Relaxed structures from a DFT study of Cl substituting for Ni at the (101) twin boundary in MnP-type NiSi

They can include metastable forms and reference structures, such as a clean host or a free molecule. Learned potentials proposed many of the starting structures, and made any amorphous part.

A slab (112 Ni and 112 Si atoms), relaxed in r2SCAN with the first 40 atoms held:
224
Lattice="6.6893 7.5588 0 -6.6893 7.5588 0 0 0 38.27" pbc="T T F"
Ni -0.835 4.032 16.086
Ni -0.835 11.591 16.086
Ni 2.51 3.987 16.232
Si -2.513 5.596 16.167
Si 0.843 5.596 16.166
Si 4.176 5.596 16.167
Ni 2.51 11.546 16.232
Si 0.843 13.155 16.166
Ni -5.717 7.916 16.297
Ni -2.641 7.917 16.297
Ni 0.972 7.916 16.297
Ni 4.048 7.916 16.297
Ni -2.233 2.606 17.647
Ni 0.563 2.605 17.648
Ni -2.233 10.165 17.647
Ni 0.563 10.163 17.648
Si -0.835 8.24 17.679
Si 5.854 8.24 17.679
Si -4.179 8.942 17.774
Si 2.51 8.942 17.774
Si -4.178 5.164 18.203
Si 2.511 5.164 18.203
Si -0.835 4.461 18.295
Ni -2.232 6.383 18.331
Ni 0.562 6.382 18.329
Ni 4.457 6.383 18.331
Si -0.835 12.02 18.295
Ni 0.562 13.941 18.329
Ni -2.638 4.144 19.686
Ni 0.971 4.143 19.681
Ni -2.638 11.704 19.686
Ni 0.971 11.702 19.681
Si 0.845 1.825 19.814
Ni -4.18 7.777 19.752
Ni 2.509 7.777 19.752
Si -2.514 9.383 19.81
Si 0.845 9.383 19.814
Si 4.175 9.383 19.81
Ni -0.833 7.823 19.89
Ni 5.856 7.823 19.89
Si -4.502 5.699 6.313
Si -0.487 5.689 6.308
Ni -0.687 3.428 6.453
Ni 2.481 3.459 6.482
Si 2.551 5.691 6.517
Ni -2.511 7.382 6.545
Ni -0.816 11.027 6.479
Ni 2.373 10.997 6.46
Si -0.884 13.263 6.525
Ni -5.955 7.317 6.551
Ni 0.954 7.32 6.551
Ni 4.167 7.288 6.554
Ni -2.496 5.011 6.772
Si -0.835 1.283 7.138
Si -4.201 8.805 7.07
Si -0.813 8.808 7.055
Si 2.506 8.854 7.147
Si -2.501 3.064 7.819
Si 0.874 3.126 7.92
Si -2.51 10.709 7.855
Si 0.796 10.692 7.914
Si 0.844 6.267 8.54
Si 0.83 13.821 8.538
Si -2.502 6.326 8.578
Si 4.18 6.281 8.554
Ni -0.816 4.719 8.723
Ni 2.529 4.716 8.748
Ni -0.858 12.277 8.748
Ni 2.498 12.282 8.719
Ni 0.846 0.96 8.81
Ni 0.814 8.524 8.807
Ni 4.186 8.532 8.807
Ni -2.498 8.559 8.787
Ni -4.181 6.923 10.146
Ni -2.507 3.195 10.154
Ni 0.849 3.207 10.19
Ni -0.831 6.922 10.153
Ni 2.501 6.923 10.157
Ni 5.86 6.919 10.163
Ni -2.508 10.761 10.172
Ni 0.823 10.768 10.186
Si -0.827 1.619 10.331
Si -4.174 9.18 10.317
Si -0.841 9.177 10.336
Si 2.499 9.185 10.314
Si -4.169 4.712 10.949
Si -0.843 4.707 10.956
Si 2.513 4.72 10.986
Si -0.838 12.272 10.99
Si -5.85 6.634 11.707
Si -2.504 6.629 11.7
Si 0.832 6.634 11.71
Si 4.184 6.636 11.707
Si 0.836 2.172 12.293
Si -2.506 9.736 12.288
Si 0.838 9.733 12.293
Si 4.184 9.733 12.275
Ni -4.176 8.151 12.446
Ni 2.511 8.154 12.449
Ni -2.512 4.427 12.54
Ni 0.834 4.431 12.546
Ni -0.836 8.151 12.489
Ni 5.854 8.152 12.492
Ni 0.856 11.991 12.544
Ni -2.512 11.989 12.554
Ni -0.84 2.785 13.849
Ni -0.835 10.346 13.85
Ni -4.181 10.383 13.855
Ni 2.514 10.381 13.854
Ni -5.855 6.642 13.975
Ni -2.504 6.641 13.973
Ni 0.829 6.642 13.977
Ni 4.186 6.642 13.979
Si -0.839 5.075 14.11
Si -0.832 12.635 14.109
Si -4.177 5.073 14.171
Si 2.507 5.074 14.17
Si -4.179 8.181 14.674
Si 2.509 8.181 14.675
Si -0.836 8.145 14.8
Si 5.854 8.145 14.8
Si 0.833 2.522 15.405
Si -2.506 10.081 15.405
Si 0.836 10.081 15.405
Si 4.183 10.08 15.407
Si -2.506 6.311 20.571
Si 0.832 6.307 20.57
Si 4.186 6.311 20.574
Si 0.836 13.866 20.568
Si -0.835 4.374 21.178
Si -0.832 11.93 21.178
Si 2.507 4.409 21.304
Si 2.509 11.967 21.304
Si -4.18 8.865 21.809
Si 2.51 8.862 21.811
Si -0.833 1.305 21.864
Si -0.837 8.868 21.865
Ni -2.502 2.868 22.008
Ni 0.829 2.872 22.003
Ni -2.504 10.431 22.011
Ni 0.834 10.43 22.006
Ni -4.183 6.613 22.124
Ni -0.837 6.579 22.128
Ni 2.504 6.613 22.125
Ni -0.827 14.134 22.127
Ni -5.846 8.219 23.439
Ni -2.511 8.222 23.439
Ni 0.833 8.222 23.44
Ni 4.188 8.213 23.432
Ni -0.834 4.379 23.492
Ni 2.5 4.383 23.534
Ni -0.822 11.935 23.491
Ni 2.51 11.933 23.534
Si 4.188 5.945 23.659
Si -2.508 5.957 23.673
Si 0.83 5.97 23.694
Si 0.843 13.524 23.696
Si -2.499 2.852 24.271
Si 0.829 2.863 24.271
Si -2.507 10.428 24.278
Si 0.839 10.422 24.278
Si -0.819 0.936 25.015
Si -4.188 8.515 24.998
Si -0.834 8.501 25.015
Si 2.506 8.503 24.982
Si -0.839 5.411 25.632
Si -0.819 12.965 25.636
Si -4.181 5.403 25.652
Si 2.49 5.42 25.656
Ni 4.188 6.994 25.737
Ni -0.84 3.152 25.845
Ni 2.497 3.163 25.835
Ni -5.842 6.986 25.837
Ni -2.519 7.002 25.767
Ni 0.82 6.991 25.835
Ni -0.834 10.712 25.843
Ni 2.529 10.704 25.847
Ni 4.176 4.743 27.17
Ni -2.497 4.757 27.2
Ni 0.81 4.792 27.236
Ni 2.514 8.478 27.224
Ni 0.855 12.345 27.23
Ni -0.794 0.92 27.295
Ni -4.201 8.487 27.259
Ni -0.837 8.482 27.294
Si 0.824 2.526 27.419
Si -2.507 10.068 27.441
Si 0.825 10.062 27.403
Si 4.239 10.066 27.463
Si 4.185 6.93 27.943
Si -2.526 6.94 27.993
Si -5.825 6.98 28.19
Si 0.805 7 28.181
Si -4.155 5.046 28.831
Si -0.853 5.058 28.832
Si 2.519 5.066 28.78
Si -0.862 12.591 28.774
Si 2.571 9.572 29.216
Si -4.179 9.553 29.29
Si -0.85 9.543 29.413
Si -0.822 1.938 29.527
Ni 0.818 3.503 29.51
Ni 0.846 11.061 29.463
Ni 2.684 7.294 29.569
Ni 5.659 7.253 29.61
Ni -2.53 11.089 29.594
Ni -2.479 3.566 29.659
Ni -3.928 7.245 29.731
Ni -1.114 7.243 29.712
Ni -0.374 5.149 31.036
Ni 2.148 5.216 30.962
Si -2.523 5.708 30.985
Si -5.86 6.972 31.032
Si 0.865 7.124 31.04
Ni 2.042 12.581 31.034
Ni -0.513 12.702 30.967
Si 4.147 8.579 31.145
Si 4.178 6.122 31.228
Si -2.678 8.949 31.171
Ni 1.928 9.187 31.23
Ni -4.942 9.018 31.284
Ni -0.484 8.9 31.527
Si 0.991 3.475 31.81
Si 0.516 10.883 31.782
